Relaxed structures from a DFT study of these cases:
- atomic N on the Si-terminated NiSi2(111) surface; 2.0 N atoms/nm²
- subsurface interstitial N under the Si-terminated NiSi2(111) surface; 2.0 N atoms/nm²
- inward diffusion of N at the Si-terminated NiSi2(111) surface; 2.0 N atoms/nm²
- outward diffusion of N at the Si-terminated NiSi2(111) surface; 2.0 N atoms/nm²
- the transition state for diffusion of N into the Si-terminated NiSi2(111) surface; 2.0 N atoms/nm²

They can include metastable forms, forms that only their symmetry keeps from distorting, and reference structures, such as a clean host or a free molecule. Many lattices were held, and may come from another functional. Learned potentials proposed many of the starting structures, and made any amorphous part.

A slab (1 N, 16 Ni and 32 Si atoms), relaxed in rev-vdW-DF2 with the first 16 atoms held:
49
Lattice="7.6835 0 0 -3.8417 6.6541 0 0 0 24.5" pbc="T T F"
Si 0 2.218 5.5
Si 3.842 2.218 5.5
Si -1.921 5.545 5.5
Si 1.921 5.545 5.5
Ni 1.921 1.109 6.284
Ni 5.763 1.109 6.284
Ni 0 4.436 6.284
Ni 3.842 4.436 6.284
Si 0 0 7.068
Si 3.842 0 7.068
Si -1.921 3.327 7.068
Si 1.921 3.327 7.068
Si 1.921 1.109 8.637
Si 5.763 1.109 8.637
Si 0 4.436 8.637
Si 3.842 4.436 8.637
Ni 0.002 0.001 9.39
Ni -1.912 3.332 9.448
Ni 1.915 3.325 9.417
Ni -0.005 6.651 9.417
Si 0.008 2.201 10.246
Si 3.839 2.217 10.224
Si 1.927 5.549 10.207
Si -1.932 5.56 10.246
Si 3.833 0.006 11.789
Si -1.909 3.333 11.821
Si 1.922 3.316 11.789
Si 3.84 6.653 11.761
Ni 1.931 5.551 12.524
Ni 0.024 2.18 12.604
Ni 3.85 2.223 12.551
Ni -1.941 5.584 12.604
Si -0.012 4.429 13.29
Si 5.759 1.107 13.4
Si 3.838 4.434 13.4
Si 1.952 1.127 13.515
Si 3.825 2.208 14.948
Si 1.864 5.512 14.858
Si 0.002 2.123 15.028
Si -2.002 5.595 15.029
Ni -0.15 4.35 15.498
Ni 5.72 1.014 15.709
Ni 3.739 4.447 15.709
Ni 1.961 1.133 15.875
Si 5.643 3.258 16.406
Si 3.823 6.643 16.559
Si 1.748 3.639 16.743
Si 0.185 6.347 16.745
N 0.563 4.759 17.42

A slab (1 N, 16 Ni and 32 Si atoms), relaxed in rev-vdW-DF2 with the first 16 atoms held:
49
Lattice="7.6835 0 0 -3.8417 6.6541 0 0 0 24.5" pbc="T T F"
Si 0 2.218 5.5
Si 3.842 2.218 5.5
Si -1.921 5.545 5.5
Si 1.921 5.545 5.5
Ni 1.921 1.109 6.284
Ni 5.763 1.109 6.284
Ni 0 4.436 6.284
Ni 3.842 4.436 6.284
Si 0 0 7.068
Si 3.842 0 7.068
Si -1.921 3.327 7.068
Si 1.921 3.327 7.068
Si 1.921 1.109 8.637
Si 5.763 1.109 8.637
Si 0 4.436 8.637
Si 3.842 4.436 8.637
Ni 0 0 9.368
Ni -1.915 3.331 9.436
Ni 1.915 3.331 9.436
Ni 0 6.647 9.436
Si 0 2.191 10.234
Si 3.842 2.218 10.235
Si -1.944 5.559 10.234
Si 1.944 5.558 10.234
Si 0.001 0 11.738
Si 3.843 0.011 11.804
Si 1.931 3.321 11.804
Si 5.754 3.321 11.804
Ni 0.001 2.154 12.577
Ni 3.843 2.218 12.565
Ni -1.974 5.577 12.577
Ni 1.977 5.577 12.577
Si 0.001 4.436 13.109
Si 1.949 1.124 13.493
Si 5.738 1.124 13.493
Si 3.844 4.406 13.493
Si 0.002 2.144 14.973
Si 3.845 2.218 15.006
Si -1.982 5.583 14.973
Si 1.987 5.582 14.973
Ni 0.002 4.436 15.245
Ni 1.918 1.107 15.839
Ni 5.771 1.104 15.84
Ni 3.844 4.444 15.839
Si 0.005 0.001 16.644
Si -1.616 3.501 16.663
Si 1.623 3.501 16.662
Si 0.004 6.305 16.663
N 0.004 4.437 17.262

A slab (1 N, 16 Ni and 32 Si atoms), relaxed in rev-vdW-DF2 with the first 16 atoms held:
49
Lattice="7.6835 0 0 -3.8417 6.6541 0 0 0 24.5" pbc="T T F"
Si 0 2.218 5.5
Si 3.842 2.218 5.5
Si -1.921 5.545 5.5
Si 1.921 5.545 5.5
Ni 1.921 1.109 6.284
Ni 5.763 1.109 6.284
Ni 0 4.436 6.284
Ni 3.842 4.436 6.284
Si 0 0 7.068
Si 3.842 0 7.068
Si -1.921 3.327 7.068
Si 1.921 3.327 7.068
Si 1.921 1.109 8.637
Si 5.763 1.109 8.637
Si 0 4.436 8.637
Si 3.842 4.436 8.637
Ni -1.895 3.342 9.412
Ni 1.901 3.332 9.402
Ni -0.006 6.634 9.403
Ni 3.825 6.644 9.45
Si 3.852 2.224 10.159
Si 0.005 2.205 10.269
Si 1.887 5.526 10.276
Si -1.929 5.556 10.27
Si 3.829 0.023 11.775
Si 1.934 3.302 11.773
Si -1.838 3.376 11.788
Si 3.797 6.627 11.817
Ni 3.985 2.301 12.392
Ni 0.027 2.187 12.644
Ni 1.882 5.519 12.632
Ni -1.932 5.586 12.646
Si 5.748 1.1 13.4
Si -0.035 4.414 13.423
Si 3.83 4.427 13.401
Si 1.615 0.934 13.711
N 3.063 1.781 13.916
Si 1.777 5.459 15.013
Si -0.141 2.104 15.117
Si -2.087 5.479 15.118
Si 3.604 2.081 15.506
Ni -0.15 4.348 15.745
Ni 5.605 1 15.769
Ni 3.672 4.355 15.772
Ni 1.658 0.957 16.191
Si 5.618 3.243 16.475
Si 1.718 3.284 16.613
Si -0.14 6.498 16.612
Si 3.578 6.503 16.628

A slab (1 N, 16 Ni and 32 Si atoms), relaxed in rev-vdW-DF2 with the first 16 atoms held:
49
Lattice="7.6835 0 0 -3.8417 6.6541 0 0 0 24.5" pbc="T T F"
Si 0 2.218 5.5
Si 3.842 2.218 5.5
Si -1.921 5.545 5.5
Si 1.921 5.545 5.5
Ni 1.921 1.109 6.284
Ni 5.763 1.109 6.284
Ni 0 4.436 6.284
Ni 3.842 4.436 6.284
Si 0 0 7.068
Si 3.842 0 7.068
Si -1.921 3.327 7.068
Si 1.921 3.327 7.068
Si 1.921 1.109 8.637
Si 5.763 1.109 8.637
Si 0 4.436 8.637
Si 3.842 4.436 8.637
Ni -1.894 3.331 9.372
Ni 1.899 3.356 9.426
Ni 0.003 6.628 9.416
Ni -3.826 6.646 9.453
Si 3.827 2.215 10.123
Si 0.014 2.208 10.265
Si -1.911 5.518 10.272
Si 1.931 5.577 10.316
Si 5.726 3.248 11.678
Si 1.848 3.46 11.839
Si -0.062 6.611 11.805
Si -3.819 6.629 11.856
Ni 3.609 2.18 12.328
Ni -0.028 2.244 12.626
Ni -1.951 5.386 12.631
Ni 1.891 5.717 12.702
Si 1.875 1.015 13.368
Si 0.047 4.451 13.438
Si 5.898 1.183 13.624
Si 4.034 4.124 13.563
N 4.618 2.358 13.974
Si -1.87 5.461 15.039
Si 0.063 2.14 15.089
Si 2.018 5.547 15.078
Si 3.985 2.15 15.606
Ni 2.018 1.022 15.707
Ni 0.064 4.366 15.749
Ni 3.892 4.431 15.916
Ni 5.926 1.029 16.14
Si 1.955 3.275 16.482
Si 0.086 6.524 16.569
Si -3.671 6.602 16.61
Si -1.785 3.341 16.712

A slab (1 N, 16 Ni and 32 Si atoms), relaxed in rev-vdW-DF2 with the first 16 atoms held:
49
Lattice="7.6835 0 0 -3.8417 6.6541 0 0 0 24.5" pbc="T T F"
Si 0 2.218 5.5
Si 3.842 2.218 5.5
Si -1.921 5.545 5.5
Si 1.921 5.545 5.5
Ni 1.921 1.109 6.284
Ni 5.763 1.109 6.284
Ni 0 4.436 6.284
Ni 3.842 4.436 6.284
Si 0 0 7.068
Si 3.842 0 7.068
Si -1.921 3.327 7.068
Si 1.921 3.327 7.068
Si 1.921 1.109 8.637
Si 5.763 1.109 8.637
Si 0 4.436 8.637
Si 3.842 4.436 8.637
Ni -1.919 3.332 9.431
Ni 1.888 3.334 9.375
Ni -3.824 6.65 9.436
Ni 3.848 0.014 9.473
Si -0.025 2.207 10.244
Si 3.818 2.273 10.247
Si -1.909 5.537 10.263
Si 1.997 5.499 10.257
Si 1.872 3.242 11.688
Si 0.161 6.351 11.735
Si -1.883 3.42 11.825
Si -3.722 6.634 11.796
N 4.727 0.938 12.615
Ni 0.002 2.236 12.602
Ni 3.771 2.558 12.63
Ni 2.207 5.282 12.64
Ni -1.769 5.655 12.654
Si 1.996 1.228 13.386
Si 0.136 4.427 13.409
Si 6.144 0.886 13.52
Si 4.124 4.532 13.601
Si 0.166 2.308 15.006
Si 3.974 2.378 15.043
Si 2.098 5.559 15.049
Si -1.764 5.651 15.05
Ni 2.078 1.216 15.72
Ni 5.92 1.202 15.726
Ni 0.145 4.516 15.715
Ni 4.011 4.565 15.907
Si 3.999 0.098 16.418
Si 0.175 0.131 16.515
Si -1.752 3.403 16.483
Si 2.075 3.413 16.528

A slab (1 N, 16 Ni and 32 Si atoms), relaxed in rev-vdW-DF2 with the first 16 atoms held:
49
Lattice="7.6835 0 0 -3.8417 6.6541 0 0 0 24.5" pbc="T T F"
Si 0 2.218 5.5
Si 3.842 2.218 5.5
Si -1.921 5.545 5.5
Si 1.921 5.545 5.5
Ni 1.921 1.109 6.284
Ni 5.763 1.109 6.284
Ni 0 4.436 6.284
Ni 3.842 4.436 6.284
Si 0 0 7.068
Si 3.842 0 7.068
Si -1.921 3.327 7.068
Si 1.921 3.327 7.068
Si 1.921 1.109 8.637
Si 5.763 1.109 8.637
Si 0 4.436 8.637
Si 3.842 4.436 8.637
Ni 2.005 3.375 9.314
Ni 5.718 3.308 9.473
Ni -0.022 6.64 9.456
Ni 3.806 6.628 9.476
Si 0.015 2.229 9.909
Si 3.806 2.169 10.301
Si -1.967 5.517 10.316
Si 1.863 5.54 10.301
N 0.562 2.567 11.47
Si 2.022 3.389 11.701
Si 5.56 3.204 11.929
Si 3.637 6.542 11.93
Si -0.166 6.558 11.861
Ni 3.599 2.1 12.733
Ni -2.086 5.447 12.698
Ni 1.701 5.4 12.735
Ni -0.383 2 12.959
Si 3.677 4.341 13.479
Si 5.455 0.934 13.598
Si 1.683 1.002 13.582
Si -0.209 4.286 13.584
Si 3.647 2.103 15.122
Si 1.722 5.437 15.123
Si -2.083 5.454 15.089
Si -0.214 2.097 15.221
Ni 3.661 4.333 15.779
Ni 1.738 0.992 15.916
Ni 5.539 0.982 15.94
Ni -0.195 4.34 15.919
Si 1.74 3.224 16.578
Si 5.547 3.217 16.591
Si -0.212 6.534 16.627
Si 3.637 6.525 16.591

A slab (1 N, 16 Ni and 32 Si atoms), relaxed in rev-vdW-DF2 with the first 16 atoms held:
49
Lattice="7.6835 0 0 -3.8417 6.6541 0 0 0 24.5" pbc="T T F"
Si 0 2.218 5.5
Si 3.842 2.218 5.5
Si -1.921 5.545 5.5
Si 1.921 5.545 5.5
Ni 1.921 1.109 6.284
Ni 5.763 1.109 6.284
Ni 0 4.436 6.284
Ni 3.842 4.436 6.284
Si 0 0 7.068
Si 3.842 0 7.068
Si -1.921 3.327 7.068
Si 1.921 3.327 7.068
Si 1.921 1.109 8.637
Si 5.763 1.109 8.637
Si 0 4.436 8.637
Si 3.842 4.436 8.637
Ni 0 0.003 9.41
Ni 3.841 0.004 9.418
Ni 1.928 3.321 9.426
Ni 5.758 3.318 9.429
Si 0.002 2.218 10.233
Si -1.924 5.544 10.214
Si 1.924 5.545 10.218
Si 3.843 2.213 10.253
Si -0.008 0.015 11.766
Si 3.839 0.015 11.782
Si 1.927 3.328 11.794
Si 5.753 3.332 11.799
Ni -1.934 5.567 12.544
Ni -0.001 2.227 12.579
Ni 3.842 2.216 12.632
Ni 1.918 5.558 12.552
Si -0.006 4.468 13.349
Si 1.912 1.121 13.378
Si 5.776 1.112 13.388
Si 3.831 4.47 13.359
Si -1.956 5.56 14.92
Si 0.02 2.258 14.953
Si 3.865 2.299 15.005
Si 1.948 5.558 14.969
Ni -0.006 4.508 15.635
Ni 1.868 1.142 15.69
Ni 5.855 1.136 15.68
Ni 3.86 4.433 15.678
N 3.894 1.115 16.296
Si -1.868 3.389 16.386
Si 1.869 3.431 16.424
Si -3.824 6.634 16.5
Si -0.454 6.331 17.053

A slab (1 N, 16 Ni and 32 Si atoms), relaxed in rev-vdW-DF2 with the first 16 atoms held:
49
Lattice="7.6835 0 0 -3.8417 6.6541 0 0 0 24.5" pbc="T T F"
Si 0 2.218 5.5
Si 3.842 2.218 5.5
Si -1.921 5.545 5.5
Si 1.921 5.545 5.5
Ni 1.921 1.109 6.284
Ni 5.763 1.109 6.284
Ni 0 4.436 6.284
Ni 3.842 4.436 6.284
Si 0 0 7.068
Si 3.842 0 7.068
Si -1.921 3.327 7.068
Si 1.921 3.327 7.068
Si 1.921 1.109 8.637
Si 5.763 1.109 8.637
Si 0 4.436 8.637
Si 3.842 4.436 8.637
Ni 0.028 0.021 9.395
Ni 1.917 3.32 9.43
Ni 5.754 3.319 9.424
Ni -0.012 6.644 9.436
Si 3.826 2.205 10.239
Si 1.951 5.56 10.16
Si -0.008 2.236 10.256
Si -1.939 5.528 10.252
Si 0.029 0.075 11.747
Si 1.909 3.342 11.803
Si 5.687 3.292 11.79
Si -0.037 6.603 11.795
Ni 2.017 5.601 12.436
Ni 3.781 2.139 12.607
Ni -0.03 2.31 12.648
Ni -2.027 5.487 12.635
Si -0.041 4.549 13.263
Si 1.843 1.053 13.38
Si 5.746 1.128 13.387
Si 3.769 4.323 13.393
N 0.465 5.256 14.809
Si 2.163 5.648 14.786
Si -0.105 2.074 15.03
Si 3.702 2.071 15.006
Si -2.212 5.281 15.099
Ni 1.805 0.873 15.663
Ni 5.673 1.042 15.756
Ni 3.553 4.227 15.783
Ni -0.325 4.083 16.113
Si -0.089 6.402 16.175
Si 1.718 3.062 16.509
Si 5.44 3.155 16.632
Si 3.714 6.534 16.554

A slab (1 N, 16 Ni and 32 Si atoms), relaxed in rev-vdW-DF2 with the first 16 atoms held:
49
Lattice="7.6835 0 0 -3.8417 6.6541 0 0 0 24.5" pbc="T T F"
Si 0 2.218 5.5
Si 3.842 2.218 5.5
Si -1.921 5.545 5.5
Si 1.921 5.545 5.5
Ni 1.921 1.109 6.284
Ni 5.763 1.109 6.284
Ni 0 4.436 6.284
Ni 3.842 4.436 6.284
Si 0 0 7.068
Si 3.842 0 7.068
Si -1.921 3.327 7.068
Si 1.921 3.327 7.068
Si 1.921 1.109 8.637
Si 5.763 1.109 8.637
Si 0 4.436 8.637
Si 3.842 4.436 8.637
Ni 3.838 0.001 9.428
Ni -1.918 3.328 9.416
Ni 1.922 3.347 9.425
Ni 3.827 6.637 9.416
Si 0.007 2.207 10.196
Si 3.839 2.23 10.223
Si -1.928 5.544 10.236
Si 1.904 5.558 10.273
Si 3.834 0.027 11.795
Si -1.876 3.333 11.772
Si 1.927 3.373 11.794
Si 3.825 6.613 11.781
Ni 0.051 2.157 12.5
Ni 3.868 2.277 12.556
Ni -1.908 5.528 12.585
Ni 1.863 5.592 12.684
Si 2.003 1.074 13.35
Si 5.776 1.192 13.394
Si -0.016 4.365 13.404
Si 3.815 4.487 13.388
Si 0.176 2.157 14.799
Si 3.838 2.357 14.908
Si -2.037 5.509 14.997
Si 1.959 5.867 15.058
Ni 1.998 1.081 15.663
Ni 5.904 1.564 15.707
Ni -0.308 4.115 15.722
Ni 3.627 4.538 15.707
N 0.576 5.747 16.093
Si 1.841 3.283 16.366
Si 0.02 0.133 16.495
Si 5.413 3.552 16.712
Si 3.95 0.599 16.771
